Relaxed structures: R-3m Bi4Se3(0001) on P63/mmc K3As(0001)

7 cells of Bi4Se3(0001) on 4 of K3As(0001), with [5-4-10] along [11-20]; the film is strained by +1.8% and +1.8% in the plane and −2.9% along its normal. The learned potential PET-MAD placed the film on the substrate, for up to three pairs of terminations. DFT then relaxed up to 6 Å on each side of the interface, with the rest of the substrate held and the rest of the film rigid, and the same atoms of each slab alone.

The interface (20 As, 28 Bi, 60 K and 21 Se atoms), relaxed in r2SCAN+rVV10:
129
Lattice="11.5095 0 0 -5.7547 9.9675 0 0 0 50.4" pbc="T T F"
K 0.006 3.327 6.672
K 5.761 3.327 6.672
K -2.871 8.311 6.672
K 2.884 8.311 6.672
K 0.006 0.001 8.43
K 5.761 0.001 8.43
As 2.871 1.655 8.425
As 8.626 1.655 8.425
K -2.871 4.985 8.43
K 2.884 4.985 8.43
As -0.006 6.639 8.425
As 5.749 6.639 8.425
K -0.001 3.322 10.17
K 5.753 3.322 10.17
K -2.879 8.306 10.17
K 2.876 8.306 10.17
K 2.877 1.661 11.854
K 8.632 1.661 11.854
K 0 6.645 11.854
K 5.755 6.645 11.854
K 0 0 13.563
K 5.755 0 13.563
As 0 3.322 13.563
As 5.755 3.322 13.563
K -2.877 4.984 13.563
K 2.877 4.984 13.563
As -2.877 8.306 13.563
As 2.877 8.306 13.563
K 2.877 1.661 15.273
K 8.632 1.661 15.273
K 0 6.645 15.273
K 5.755 6.645 15.273
K 0 3.322 16.939
K 5.755 3.322 16.939
K -2.877 8.306 16.939
K 2.877 8.306 16.939
K 0 0 18.648
K 5.755 0 18.648
As 2.877 1.661 18.648
As 8.632 1.661 18.648
K -2.877 4.984 18.648
K 2.877 4.984 18.648
As 0 6.645 18.648
As 5.755 6.645 18.648
K 0 3.322 20.358
K 5.755 3.322 20.358
K -2.877 8.306 20.358
K 2.877 8.306 20.358
K 2.877 1.661 22.024
K 8.632 1.661 22.024
K 0 6.645 22.024
K 5.755 6.645 22.024
K 0 0 23.733
K 5.755 0 23.733
As 0 3.322 23.733
As 5.755 3.322 23.733
K -2.877 4.984 23.733
K 2.877 4.984 23.733
As -2.877 8.306 23.733
As 2.877 8.306 23.733
K 2.877 1.661 25.443
K 8.632 1.661 25.443
K 0 6.645 25.443
K 5.755 6.645 25.443
K 2.871 8.298 27.231
K 0.226 3.24 27.295
K 5.565 3.176 27.297
K -2.894 8.53 27.298
K 8.626 4.971 27.986
As 2.881 1.654 28.666
As 8.72 1.666 28.703
As 5.714 6.555 28.696
As -0.059 6.686 28.704
K 0.099 0.294 29.891
K 3.087 4.738 29.915
K -0.343 9.858 29.928
K 2.878 8.302 30.622
K -0.543 4.226 30.843
K 6.82 3.26 30.852
K -3.467 7.337 30.865
Se 7.742 0.662 32.949
Se 1.246 6.327 32.94
Se 5.34 7.828 32.948
Se 0.402 2.048 33.003
Se 4.456 3.536 33.001
Se 8.615 4.938 33.012
Se -2.04 9.243 33.004
Bi 5.324 1.18 34.487
Bi 9.446 2.535 34.468
Bi 2.007 4.009 34.484
Bi 6.093 5.439 34.467
Bi -1.229 6.891 34.465
Bi 2.846 8.277 34.504
Bi -4.542 9.681 34.487
Se 10.246 0.203 36.201
Se 2.858 1.629 36.244
Se 6.964 3.079 36.207
Se -0.452 4.463 36.206
Se 3.679 5.914 36.199
Se -3.691 7.32 36.206
Se 0.394 8.747 36.202
Bi 7.793 0.693 38.051
Bi 0.394 2.116 38.051
Bi 4.505 3.54 38.051
Bi 8.615 4.964 38.051
Bi 1.216 6.388 38.051
Bi 5.327 7.812 38.051
Bi -2.072 9.236 38.051
Se 5.329 1.169 39.511
Se 9.439 2.592 39.511
Se 2.04 4.016 39.511
Se 6.151 5.44 39.511
Se -1.248 6.864 39.511
Se 2.862 8.288 39.511
Se -4.537 9.712 39.511
Bi 10.267 0.222 41.999
Bi 2.868 1.646 41.999
Bi 6.978 3.07 41.999
Bi -0.421 4.494 41.999
Bi 3.69 5.918 41.999
Bi -3.709 7.342 41.999
Bi 0.402 8.766 41.999
Bi 7.8 0.697 43.704
Bi 0.401 2.121 43.704
Bi 4.512 3.545 43.704
Bi 8.622 4.969 43.704
Bi 1.223 6.393 43.704
Bi 5.334 7.817 43.704
Bi -2.065 9.241 43.704

The strained slab of R-3m Bi4Se3(0001) alone (28 Bi and 21 Se atoms), relaxed in r2SCAN+rVV10:
49
Lattice="11.5095 0 0 -5.7547 9.9675 0 0 0 24" pbc="T T F"
Se 7.79 0.681 6.645
Se 0.391 2.105 6.645
Se 4.502 3.529 6.645
Se 8.613 4.953 6.645
Se 1.213 6.377 6.645
Se 5.324 7.801 6.645
Se -2.075 9.225 6.645
Bi 5.324 1.154 8.061
Bi 9.435 2.578 8.061
Bi 2.036 4.002 8.061
Bi 6.147 5.426 8.061
Bi -1.252 6.85 8.061
Bi 2.858 8.274 8.061
Bi -4.541 9.698 8.061
Se 10.253 0.201 9.919
Se 2.854 1.625 9.919
Se 6.964 3.049 9.919
Se -0.435 4.473 9.919
Se 3.676 5.897 9.919
Se -3.723 7.321 9.919
Se 0.388 8.745 9.919
Bi 7.781 0.67 11.702
Bi 0.382 2.094 11.702
Bi 4.492 3.518 11.702
Bi 8.603 4.942 11.702
Bi 1.204 6.366 11.702
Bi 5.314 7.79 11.702
Bi -2.085 9.214 11.702
Se 5.316 1.146 13.162
Se 9.427 2.57 13.162
Se 2.028 3.994 13.162
Se 6.138 5.418 13.162
Se -1.261 6.842 13.162
Se 2.85 8.266 13.162
Se -4.549 9.69 13.162
Bi 10.254 0.2 15.65
Bi 2.855 1.624 15.65
Bi 6.966 3.048 15.65
Bi -0.433 4.472 15.65
Bi 3.677 5.896 15.65
Bi -3.722 7.32 15.65
Bi 0.389 8.743 15.65
Bi 7.787 0.675 17.355
Bi 0.389 2.099 17.355
Bi 4.499 3.523 17.355
Bi 8.61 4.947 17.355
Bi 1.211 6.371 17.355
Bi 5.321 7.795 17.355
Bi -2.078 9.218 17.355

The interface (20 As, 28 Bi, 60 K and 21 Se atoms), relaxed in r2SCAN+rVV10:
129
Lattice="11.5095 0 0 -5.7547 9.9675 0 0 0 50.4" pbc="T T F"
K 0.006 3.327 6.58
K 5.761 3.327 6.58
K -2.871 8.311 6.58
K 2.884 8.311 6.58
K 0.006 0.001 8.338
K 5.761 0.001 8.338
As 2.871 1.655 8.333
As 8.626 1.655 8.333
K -2.871 4.985 8.338
K 2.884 4.985 8.338
As -0.006 6.639 8.333
As 5.749 6.639 8.333
K -0.001 3.322 10.079
K 5.753 3.322 10.079
K -2.879 8.306 10.079
K 2.876 8.306 10.079
K 2.877 1.661 11.763
K 8.632 1.661 11.763
K 0 6.645 11.763
K 5.755 6.645 11.763
K 0 0 13.472
K 5.755 0 13.472
As 0 3.322 13.472
As 5.755 3.322 13.472
K -2.877 4.984 13.472
K 2.877 4.984 13.472
As -2.877 8.306 13.472
As 2.877 8.306 13.472
K 2.877 1.661 15.181
K 8.632 1.661 15.181
K 0 6.645 15.181
K 5.755 6.645 15.181
K 0 3.322 16.848
K 5.755 3.322 16.848
K -2.877 8.306 16.848
K 2.877 8.306 16.848
K 0 0 18.557
K 5.755 0 18.557
As 2.877 1.661 18.557
As 8.632 1.661 18.557
K -2.877 4.984 18.557
K 2.877 4.984 18.557
As 0 6.645 18.557
As 5.755 6.645 18.557
K 0 3.322 20.266
K 5.755 3.322 20.266
K -2.877 8.306 20.266
K 2.877 8.306 20.266
K 2.877 1.661 21.933
K 8.632 1.661 21.933
K 0 6.645 21.933
K 5.755 6.645 21.933
K 0 0 23.642
K 5.755 0 23.642
As 0 3.322 23.642
As 5.755 3.322 23.642
K -2.877 4.984 23.642
K 2.877 4.984 23.642
As -2.877 8.306 23.642
As 2.877 8.306 23.642
K 2.877 1.661 25.351
K 8.632 1.661 25.351
K 0 6.645 25.351
K 5.755 6.645 25.351
K 5.752 3.315 27.105
K 0.024 3.564 27.134
K -2.665 8.197 27.143
K 2.659 8.203 27.138
K 5.749 9.96 27.772
As 0.004 6.648 28.566
As 8.634 1.6 28.667
As 2.815 1.679 28.666
As 5.799 6.678 28.67
K -2.768 5.129 29.543
K 2.703 5.001 29.552
K 0.058 9.808 29.567
K 5.766 3.34 30.489
K -0.229 2.434 30.565
K 3.748 8.558 30.56
K -3.556 8.938 30.564
Bi 4.08 1.408 33.1
Bi 8.26 2.844 33.111
Bi 4.926 5.747 33.109
Bi 0.881 4.396 33.213
Bi -2.397 7.02 33.215
Bi 1.517 8.548 33.218
Bi -0.004 0.009 33.254
Bi 6.562 1.015 34.838
Bi 3.346 3.795 34.834
Bi 7.365 5.193 34.841
Bi -3.241 9.451 34.846
Bi -0.791 2.451 34.853
Bi 4.045 8.07 34.856
Bi 0.004 6.656 34.986
Se 9.032 0.483 37.256
Se 1.634 1.906 37.258
Se 5.744 3.33 37.279
Se -1.669 4.752 37.267
Se 2.466 6.166 37.266
Se 6.568 7.602 37.257
Se -0.827 9.04 37.265
Bi 4.097 1.419 38.756
Bi 8.207 2.843 38.756
Bi 0.808 4.267 38.756
Bi 4.919 5.691 38.756
Bi -2.48 7.115 38.756
Bi 1.631 8.539 38.756
Bi 5.741 9.963 38.756
Se 6.563 0.948 40.537
Se -0.836 2.372 40.537
Se 3.274 3.796 40.537
Se 7.385 5.22 40.537
Se -0.014 6.644 40.537
Se 4.096 8.068 40.537
Se -3.303 9.491 40.537
Bi 9.03 0.473 42.397
Bi 1.631 1.897 42.397
Bi 5.742 3.321 42.397
Bi -1.657 4.745 42.397
Bi 2.453 6.169 42.397
Bi 6.564 7.593 42.397
Bi -0.835 9.017 42.397
Se 4.098 1.422 43.812
Se 8.208 2.846 43.812
Se 0.809 4.27 43.812
Se 4.92 5.694 43.812
Se -2.479 7.117 43.812
Se 1.631 8.541 43.812
Se 5.742 9.965 43.812

The strained slab of R-3m Bi4Se3(0001) alone (28 Bi and 21 Se atoms), relaxed in r2SCAN+rVV10:
49
Lattice="11.5095 0 0 -5.7547 9.9675 0 0 0 24" pbc="T T F"
Bi 11.501 0.009 6.667
Bi 4.101 1.433 6.667
Bi 8.212 2.857 6.667
Bi 0.813 4.281 6.667
Bi 4.924 5.705 6.667
Bi -2.475 7.129 6.667
Bi 1.635 8.553 6.667
Bi 6.567 0.958 8.354
Bi -0.832 2.382 8.354
Bi 3.279 3.806 8.354
Bi 7.389 5.23 8.354
Bi -0.01 6.654 8.354
Bi 4.101 8.077 8.354
Bi -3.298 9.501 8.354
Se 9.042 0.49 10.819
Se 1.643 1.914 10.819
Se 5.754 3.338 10.819
Se -1.645 4.762 10.819
Se 2.465 6.186 10.819
Se 6.576 7.609 10.819
Se -0.823 9.033 10.819
Bi -0.005 0.009 12.3
Bi 4.106 1.433 12.3
Bi 8.216 2.857 12.3
Bi 0.818 4.281 12.3
Bi 4.928 5.705 12.3
Bi -2.471 7.129 12.3
Bi 1.64 8.552 12.3
Se 6.572 0.961 14.082
Se -0.827 2.385 14.082
Se 3.283 3.809 14.082
Se 7.394 5.233 14.082
Se -0.005 6.657 14.082
Se 4.105 8.081 14.082
Se -3.293 9.505 14.082
Bi 9.039 0.487 15.941
Bi 1.64 1.911 15.941
Bi 5.751 3.335 15.941
Bi -1.648 4.759 15.941
Bi 2.462 6.183 15.941
Bi 6.573 7.607 15.941
Bi -0.826 9.03 15.941
Se -0.004 0.011 17.357
Se 4.107 1.435 17.357
Se 8.217 2.859 17.357
Se 0.818 4.283 17.357
Se 4.929 5.707 17.357
Se -2.47 7.131 17.357
Se 1.64 8.555 17.357
